Relaxed structures from a DFT study of Sn on Ge's site at the 90° Shockley partial in Ge (Fd-3m)

They can include metastable forms and reference structures, such as a clean host or a free molecule. Learned potentials proposed many of the starting structures, and made any amorphous part.

The defect in the dipole's cell (Ge575Sn), relaxed in r2SCAN:
576
Lattice="19.6666 -19.7399 -0.006 21.9507 19.7399 -0.0039 0 0 16.0607" pbc="T T T"
Ge 17.186 -13.556 0.05
Ge 24.105 -13.557 0.039
Ge 19.497 -12.734 0.038
Ge 26.372 -12.689 0.027
Ge 12.455 -10.278 0.036
Ge 19.464 -10.273 -0.007
Ge 14.794 -9.446 -0.001
Ge 32.077 6.054 0.047
Ge 27.41 9.473 -0.007
Ge 29.752 10.298 0.032
Ge 15.84 12.694 0.03
Ge 22.71 12.748 0.039
Ge 18.104 13.568 0.041
Ge 25.021 13.572 0.049
Ge 21.936 -16.853 0.102
Ge 17.29 -16.017 0.094
Ge 7.798 -6.939 0.056
Ge 10.13 -6.036 0.051
Ge 10.117 -3.514 0.073
Ge 33.186 -3.042 0.099
Ge 5.273 -2.866 0.116
Ge 36.934 2.879 0.109
Ge 9.038 3.029 0.116
Ge 32.089 3.529 0.067
Ge 4.538 3.73 0.102
Ge 34.409 6.957 0.051
Ge 18.004 16.022 0.098
Ge 24.917 16.033 0.095
Ge 20.272 16.867 0.104
Ge 39.624 -0.411 0.197
Ge 2.583 0.426 0.204
Ge 4.938 -0.406 0.27
Ge 37.267 0.418 0.264
Ge 32.771 -0.66 0.512
Ge 9.484 0.652 0.55
Ge 30.414 -0.697 1.377
Ge 11.859 0.667 1.491
Ge 25.724 0.426 1.75
Ge 29.913 -3.053 1.835
Ge 16.443 -0.414 1.762
Ge 23.372 -0.402 1.809
Ge 18.802 0.414 1.824
Ge 29.776 -10.226 1.934
Ge 32.091 -7.095 1.929
Ge 25.231 -6.987 1.937
Ge 20.663 -6.162 1.939
Ge 27.533 -6.182 1.913
Ge 20.771 -3.7 1.896
Ge 27.592 -3.741 1.869
Ge 13.728 -3.626 1.898
Ge 16.131 -2.863 1.891
Ge 23.102 -2.857 1.883
Ge 19.098 2.866 1.886
Ge 26.079 2.876 1.894
Ge 12.306 3.048 1.862
Ge 21.431 3.71 1.897
Ge 28.481 3.675 1.89
Ge 14.619 3.752 1.875
Ge 14.679 6.191 1.917
Ge 21.543 6.172 1.94
Ge 28.539 6.153 1.944
Ge 16.98 6.996 1.94
Ge 10.12 7.1 1.935
Ge 12.435 10.231 1.939
Ge 22.956 -12.73 2.04
Ge 15.971 -10.269 2.011
Ge 22.918 -10.274 1.993
Ge 18.301 -9.453 1.995
Ge 11.29 -9.414 2.044
Ge 25.209 -9.432 1.979
Ge 18.333 -6.987 1.951
Ge 11.303 -6.905 2.046
Ge 34.363 -6.255 2.039
Ge 13.663 -6.111 1.959
Ge 7.849 6.257 2.047
Ge 30.906 6.933 2.04
Ge 23.873 7.001 1.951
Ge 17.001 9.44 1.982
Ge 30.92 9.441 2.04
Ge 23.907 9.467 1.996
Ge 19.291 10.286 1.994
Ge 26.235 10.287 2.009
Ge 19.253 12.741 2.042
Ge 18.48 -16.846 2.11
Ge 20.771 -16.016 2.101
Ge 13.671 -13.582 2.069
Ge 20.663 -13.56 2.052
Ge 15.996 -12.742 2.051
Ge 6.585 -6.141 2.07
Ge 34.307 -3.825 2.102
Ge 6.505 -3.666 2.11
Ge 36.524 -2.884 2.111
Ge 8.824 -2.765 2.12
Ge 33.381 2.779 2.112
Ge 5.686 2.898 2.12
Ge 35.701 3.68 2.101
Ge 7.909 3.826 2.111
Ge 26.211 12.76 2.05
Ge 21.545 13.573 2.053
Ge 21.437 16.03 2.103
Ge 23.727 16.861 2.112
Ge 1.47 -0.415 2.205
Ge 40.74 0.43 2.196
Ge 36.156 -0.432 2.298
Ge 6.048 0.446 2.302
Ge 8.428 -0.323 2.486
Ge 33.769 0.33 2.48
Sn 29.282 0.337 3.548
Ge 12.926 -0.31 3.574
Ge 26.761 -0.455 3.75
Ge 15.324 0.425 3.744
Ge 19.922 -0.418 3.838
Ge 22.273 0.429 3.837
Ge 28.63 -9.443 3.943
Ge 28.632 -7.024 3.925
Ge 30.948 -6.322 3.923
Ge 24.106 -6.159 3.94
Ge 30.952 -3.919 3.885
Ge 17.281 -3.696 3.904
Ge 24.201 -3.705 3.896
Ge 19.641 -2.872 3.901
Ge 26.513 -2.893 3.872
Ge 12.557 -2.759 3.897
Ge 15.669 2.87 3.874
Ge 22.564 2.883 3.901
Ge 29.68 2.912 3.912
Ge 17.988 3.696 3.898
Ge 24.924 3.712 3.903
Ge 11.257 3.932 3.895
Ge 18.093 6.154 3.942
Ge 11.262 6.333 3.93
Ge 13.578 7.032 3.929
Ge 13.581 9.45 3.948
Ge 26.372 -12.688 4.042
Ge 19.461 -10.276 4.009
Ge 26.34 -10.254 3.991
Ge 21.771 -9.45 3.995
Ge 14.8 -9.439 4.015
Ge 14.827 -6.957 3.971
Ge 21.798 -6.992 3.952
Ge 17.18 -6.161 3.954
Ge 25.03 6.179 3.953
Ge 20.402 6.996 3.953
Ge 27.383 6.983 3.969
Ge 20.434 9.456 3.997
Ge 27.412 9.466 4.013
Ge 15.871 10.261 3.995
Ge 22.745 10.286 4.009
Ge 29.752 10.297 4.048
Ge 15.839 12.694 4.048
Ge 21.936 -16.853 4.117
Ge 17.29 -16.017 4.109
Ge 17.185 -13.556 4.065
Ge 24.105 -13.557 4.055
Ge 19.496 -12.736 4.053
Ge 12.462 -10.266 4.051
Ge 7.798 -6.939 4.072
Ge 10.13 -6.036 4.066
Ge 10.118 -3.514 4.088
Ge 33.176 -3.029 4.121
Ge 5.273 -2.866 4.132
Ge 36.934 2.881 4.124
Ge 9.038 3.03 4.131
Ge 32.12 3.577 4.085
Ge 4.539 3.731 4.117
Ge 32.093 6.085 4.063
Ge 34.421 6.976 4.067
Ge 22.71 12.748 4.054
Ge 18.104 13.569 4.057
Ge 25.021 13.572 4.064
Ge 18.003 16.022 4.115
Ge 24.918 16.033 4.11
Ge 20.272 16.867 4.12
Ge 39.627 -0.411 4.21
Ge 2.583 0.426 4.219
Ge 4.938 -0.406 4.285
Ge 37.274 0.421 4.277
Ge 32.744 -0.655 4.578
Ge 9.484 0.652 4.564
Ge 11.86 0.668 5.506
Ge 30.4 -0.708 5.604
Ge 16.443 -0.414 5.777
Ge 23.376 -0.403 5.849
Ge 18.802 0.414 5.84
Ge 25.728 0.426 5.792
Ge 29.776 -10.226 5.949
Ge 32.089 -7.092 5.943
Ge 27.529 -6.187 5.929
Ge 20.771 -3.7 5.914
Ge 27.585 -3.747 5.891
Ge 13.728 -3.626 5.913
Ge 29.908 -3.072 5.889
Ge 16.131 -2.863 5.906
Ge 23.104 -2.858 5.902
Ge 19.098 2.866 5.902
Ge 26.075 2.877 5.902
Ge 12.306 3.048 5.877
Ge 21.431 3.71 5.913
Ge 28.474 3.677 5.929
Ge 14.619 3.753 5.89
Ge 14.679 6.191 5.932
Ge 10.12 7.1 5.95
Ge 15.973 -10.267 6.027
Ge 22.917 -10.275 6.008
Ge 18.302 -9.452 6.012
Ge 25.208 -9.434 5.995
Ge 18.334 -6.987 5.967
Ge 25.227 -6.99 5.953
Ge 20.663 -6.162 5.956
Ge 13.663 -6.11 5.974
Ge 21.543 6.172 5.955
Ge 28.54 6.153 5.985
Ge 16.98 6.995 5.955
Ge 23.873 7.001 5.966
Ge 17.002 9.44 5.998
Ge 23.907 9.467 6.011
Ge 12.434 10.233 5.953
Ge 19.291 10.285 6.009
Ge 26.235 10.288 6.026
Ge 18.48 -16.846 6.125
Ge 20.771 -16.016 6.116
Ge 13.674 -13.578 6.084
Ge 20.663 -13.56 6.067
Ge 15.999 -12.74 6.067
Ge 22.956 -12.731 6.056
Ge 11.29 -9.414 6.061
Ge 11.303 -6.905 6.062
Ge 34.361 -6.25 6.054
Ge 6.586 -6.141 6.085
Ge 34.301 -3.819 6.12
Ge 6.505 -3.666 6.125
Ge 36.521 -2.883 6.127
Ge 8.824 -2.765 6.135
Ge 33.389 2.789 6.133
Ge 5.686 2.898 6.135
Ge 35.707 3.686 6.119
Ge 7.908 3.826 6.126
Ge 7.849 6.257 6.062
Ge 30.906 6.934 6.06
Ge 30.92 9.442 6.059
Ge 19.253 12.741 6.057
Ge 26.211 12.76 6.066
Ge 21.545 13.573 6.068
Ge 21.437 16.03 6.118
Ge 23.728 16.861 6.126
Ge 1.47 -0.415 6.22
Ge 40.74 0.43 6.212
Ge 36.174 -0.428 6.313
Ge 6.048 0.446 6.316
Ge 8.428 -0.323 6.501
Ge 33.799 0.345 6.498
Ge 12.925 -0.311 7.589
Ge 29.282 0.32 7.61
Ge 26.878 -0.416 7.758
Ge 15.323 0.424 7.76
Ge 28.63 -7.029 7.941
Ge 30.95 -6.343 7.948
Ge 30.955 -3.947 7.918
Ge 17.279 -3.698 7.92
Ge 24.217 -3.687 7.913
Ge 19.638 -2.874 7.917
Ge 26.536 -2.862 7.889
Ge 12.557 -2.76 7.913
Ge 19.915 -0.419 7.857
Ge 22.263 0.43 7.859
Ge 29.652 2.775 7.911
Ge 15.669 2.869 7.889
Ge 22.563 2.884 7.916
Ge 17.987 3.695 7.913
Ge 24.926 3.711 7.918
Ge 11.257 3.932 7.91
Ge 11.262 6.333 7.945
Ge 13.578 7.033 7.943
Ge 19.464 -10.273 8.024
Ge 26.339 -10.257 8.007
Ge 14.795 -9.445 8.03
Ge 21.775 -9.445 8.011
Ge 28.629 -9.447 7.959
Ge 14.824 -6.961 7.987
Ge 21.805 -6.985 7.968
Ge 17.177 -6.164 7.97
Ge 24.116 -6.146 7.956
Ge 18.093 6.154 7.957
Ge 25.028 6.178 7.969
Ge 20.402 6.995 7.968
Ge 27.378 6.992 7.993
Ge 13.58 9.451 7.962
Ge 20.434 9.456 8.011
Ge 27.41 9.472 8.033
Ge 15.87 10.262 8.01
Ge 22.745 10.286 8.024
Ge 21.936 -16.853 8.132
Ge 17.292 -16.016 8.125
Ge 17.187 -13.555 8.081
Ge 24.104 -13.558 8.07
Ge 19.498 -12.734 8.069
Ge 26.371 -12.69 8.058
Ge 12.455 -10.277 8.067
Ge 7.798 -6.938 8.088
Ge 10.13 -6.036 8.082
Ge 10.117 -3.514 8.104
Ge 33.166 -3.022 8.136
Ge 5.274 -2.865 8.146
Ge 36.937 2.881 8.141
Ge 9.038 3.03 8.146
Ge 32.092 3.533 8.1
Ge 4.539 3.73 8.132
Ge 32.078 6.056 8.078
Ge 34.411 6.959 8.082
Ge 29.752 10.299 8.066
Ge 15.839 12.696 8.061
Ge 22.711 12.748 8.069
Ge 18.104 13.568 8.071
Ge 25.022 13.572 8.08
Ge 18.004 16.022 8.128
Ge 24.918 16.033 8.125
Ge 20.273 16.867 8.135
Ge 39.632 -0.411 8.229
Ge 2.584 0.426 8.234
Ge 4.939 -0.406 8.3
Ge 37.28 0.422 8.297
Ge 32.724 -0.64 8.566
Ge 9.483 0.652 8.579
Ge 30.349 -0.658 9.531
Ge 11.858 0.667 9.521
Ge 16.44 -0.415 9.794
Ge 25.756 0.425 9.791
Ge 27.531 -6.184 9.944
Ge 20.774 -3.699 9.928
Ge 27.589 -3.744 9.904
Ge 13.726 -3.628 9.929
Ge 29.904 -3.043 9.891
Ge 16.129 -2.863 9.922
Ge 23.107 -2.856 9.916
Ge 23.394 -0.403 9.852
Ge 18.799 0.414 9.857
Ge 19.097 2.866 9.917
Ge 26.074 2.874 9.919
Ge 12.306 3.047 9.892
Ge 28.478 3.642 9.927
Ge 21.431 3.711 9.928
Ge 14.619 3.752 9.905
Ge 14.679 6.19 9.945
Ge 15.971 -10.269 10.042
Ge 22.918 -10.274 10.024
Ge 29.777 -10.228 9.964
Ge 18.301 -9.452 10.027
Ge 25.209 -9.432 10.01
Ge 32.093 -7.103 9.964
Ge 18.334 -6.987 9.982
Ge 25.23 -6.987 9.968
Ge 20.664 -6.161 9.971
Ge 13.661 -6.113 9.99
Ge 28.544 6.129 9.987
Ge 21.542 6.173 9.971
Ge 16.98 6.995 9.969
Ge 23.871 7 9.982
Ge 10.12 7.099 9.965
Ge 17.002 9.439 10.011
Ge 23.906 9.467 10.027
Ge 12.436 10.226 9.972
Ge 19.291 10.285 10.024
Ge 26.233 10.291 10.043
Ge 18.482 -16.845 10.141
Ge 20.773 -16.015 10.132
Ge 13.671 -13.583 10.099
Ge 20.664 -13.559 10.083
Ge 15.996 -12.742 10.082
Ge 22.957 -12.729 10.071
Ge 11.288 -9.419 10.076
Ge 11.302 -6.909 10.077
Ge 34.361 -6.249 10.067
Ge 6.585 -6.14 10.101
Ge 34.3 -3.817 10.13
Ge 6.505 -3.666 10.141
Ge 36.522 -2.886 10.14
Ge 33.385 2.777 10.145
Ge 35.703 3.681 10.133
Ge 7.908 3.826 10.142
Ge 7.849 6.256 10.077
Ge 30.904 6.925 10.073
Ge 30.918 9.435 10.073
Ge 19.254 12.741 10.071
Ge 26.209 12.762 10.083
Ge 21.546 13.573 10.083
Ge 21.439 16.029 10.132
Ge 23.728 16.862 10.141
Ge 8.823 -2.765 10.151
Ge 1.474 -0.414 10.236
Ge 40.745 0.432 10.228
Ge 5.686 2.897 10.15
Ge 36.164 -0.433 10.324
Ge 6.047 0.446 10.332
Ge 8.427 -0.323 10.517
Ge 33.782 0.332 10.504
Ge 12.922 -0.311 11.604
Ge 29.275 0.321 11.594
Ge 26.876 -0.414 11.774
Ge 15.319 0.425 11.774
Ge 30.953 -3.927 11.922
Ge 17.28 -3.698 11.935
Ge 24.219 -3.686 11.927
Ge 19.64 -2.873 11.931
Ge 26.539 -2.861 11.903
Ge 12.555 -2.761 11.928
Ge 19.922 -0.418 11.868
Ge 22.276 0.429 11.867
Ge 29.648 2.771 11.926
Ge 15.668 2.87 11.904
Ge 22.564 2.883 11.931
Ge 17.987 3.696 11.928
Ge 24.925 3.709 11.934
Ge 11.256 3.93 11.925
Ge 19.464 -10.272 12.039
Ge 26.34 -10.255 12.022
Ge 14.794 -9.447 12.045
Ge 21.775 -9.445 12.026
Ge 28.63 -9.445 11.974
Ge 14.824 -6.962 12.002
Ge 21.806 -6.984 11.983
Ge 28.632 -7.027 11.956
Ge 30.949 -6.329 11.955
Ge 17.177 -6.164 11.984
Ge 24.117 -6.145 11.971
Ge 18.091 6.155 11.972
Ge 25.028 6.176 11.983
Ge 11.262 6.332 11.961
Ge 13.579 7.027 11.959
Ge 20.401 6.996 11.983
Ge 27.382 6.978 11.999
Ge 13.584 9.443 11.978
Ge 20.433 9.457 12.027
Ge 27.412 9.463 12.043
Ge 15.872 10.259 12.023
Ge 22.743 10.286 12.039
Ge 21.937 -16.853 12.148
Ge 17.291 -16.017 12.14
Ge 17.186 -13.556 12.096
Ge 24.105 -13.557 12.085
Ge 19.498 -12.734 12.084
Ge 26.372 -12.689 12.073
Ge 12.455 -10.279 12.082
Ge 7.797 -6.941 12.103
Ge 10.129 -6.038 12.097
Ge 10.117 -3.516 12.118
Ge 32.089 3.527 12.113
Ge 4.539 3.731 12.148
Ge 32.076 6.051 12.093
Ge 34.409 6.956 12.097
Ge 29.751 10.295 12.079
Ge 15.841 12.693 12.072
Ge 22.71 12.749 12.084
Ge 18.106 13.567 12.085
Ge 25.02 13.575 12.095
Ge 18.007 16.02 12.141
Ge 24.917 16.035 12.141
Ge 20.274 16.867 12.148
Ge 33.172 -3.023 12.151
Ge 5.273 -2.865 12.162
Ge 39.63 -0.411 12.24
Ge 36.936 2.88 12.154
Ge 9.037 3.029 12.161
Ge 4.938 -0.405 12.317
Ge 2.584 0.426 12.251
Ge 37.277 0.42 12.305
Ge 32.725 -0.643 12.578
Ge 9.483 0.652 12.595
Ge 30.346 -0.658 13.512
Ge 11.858 0.667 13.537
Ge 16.439 -0.414 13.805
Ge 25.758 0.425 13.809
Ge 20.773 -3.699 13.942
Ge 27.592 -3.744 13.918
Ge 13.726 -3.628 13.943
Ge 29.907 -3.04 13.904
Ge 16.128 -2.863 13.935
Ge 23.106 -2.856 13.931
Ge 23.395 -0.403 13.868
Ge 18.797 0.415 13.866
Ge 19.097 2.866 13.931
Ge 26.075 2.875 13.935
Ge 12.306 3.047 13.908
Ge 28.479 3.642 13.943
Ge 21.431 3.711 13.942
Ge 14.619 3.751 13.921
Ge 22.918 -10.274 14.039
Ge 29.777 -10.227 13.979
Ge 18.301 -9.452 14.041
Ge 25.209 -9.432 14.025
Ge 32.095 -7.104 13.968
Ge 18.334 -6.987 13.997
Ge 25.231 -6.987 13.983
Ge 20.664 -6.161 13.986
Ge 27.532 -6.184 13.959
Ge 13.661 -6.113 14.005
Ge 28.544 6.129 14.002
Ge 14.679 6.19 13.963
Ge 21.542 6.173 13.985
Ge 16.979 6.995 13.985
Ge 23.872 7 13.996
Ge 10.121 7.099 13.98
Ge 17.001 9.44 14.027
Ge 23.906 9.466 14.041
Ge 12.437 10.224 13.981
Ge 19.291 10.285 14.04
Ge 20.771 -16.016 14.146
Ge 13.671 -13.583 14.114
Ge 20.663 -13.559 14.098
Ge 15.996 -12.742 14.097
Ge 22.956 -12.729 14.086
Ge 15.971 -10.269 14.057
Ge 11.288 -9.419 14.09
Ge 11.302 -6.909 14.091
Ge 34.364 -6.257 14.079
Ge 6.585 -6.14 14.115
Ge 34.309 -3.827 14.139
Ge 35.703 3.681 14.147
Ge 7.85 6.256 14.092
Ge 30.904 6.924 14.087
Ge 30.918 9.435 14.087
Ge 26.233 10.291 14.052
Ge 19.253 12.741 14.088
Ge 26.209 12.762 14.094
Ge 21.545 13.573 14.098
Ge 21.437 16.03 14.148
Ge 18.481 -16.846 14.156
Ge 6.504 -3.666 14.156
Ge 36.526 -2.888 14.152
Ge 8.823 -2.765 14.166
Ge 40.738 0.43 14.243
Ge 33.385 2.779 14.16
Ge 5.687 2.898 14.166
Ge 7.909 3.826 14.157
Ge 23.727 16.862 14.157
Ge 1.469 -0.415 14.252
Ge 36.17 -0.435 14.333
Ge 6.048 0.446 14.348
Ge 8.427 -0.323 14.532
Ge 33.795 0.335 14.505
Ge 12.925 -0.311 15.619
Ge 29.28 0.32 15.581
Ge 26.878 -0.416 15.792
Ge 15.323 0.424 15.79
Ge 30.965 -3.945 15.924
Ge 17.278 -3.698 15.949
Ge 24.217 -3.687 15.942
Ge 19.637 -2.873 15.945
Ge 26.536 -2.862 15.915
Ge 12.557 -2.76 15.943
Ge 19.912 -0.418 15.878
Ge 22.259 0.431 15.872
Ge 29.65 2.771 15.942
Ge 15.669 2.869 15.92
Ge 22.564 2.884 15.945
Ge 17.987 3.696 15.943
Ge 11.257 3.931 15.941
Ge 26.34 -10.255 16.037
Ge 21.775 -9.445 16.041
Ge 28.63 -9.445 15.988
Ge 14.823 -6.962 16.017
Ge 21.805 -6.985 15.998
Ge 28.633 -7.027 15.97
Ge 30.954 -6.342 15.962
Ge 17.177 -6.164 15.999
Ge 24.116 -6.146 15.985
Ge 24.928 3.709 15.95
Ge 18.092 6.155 15.987
Ge 25.028 6.178 15.998
Ge 11.262 6.333 15.976
Ge 13.578 7.032 15.975
Ge 20.402 6.996 15.998
Ge 27.377 6.993 16.005
Ge 13.581 9.45 15.994
Ge 20.434 9.456 16.042
Ge 15.871 10.261 16.04
Ge 22.744 10.286 16.054
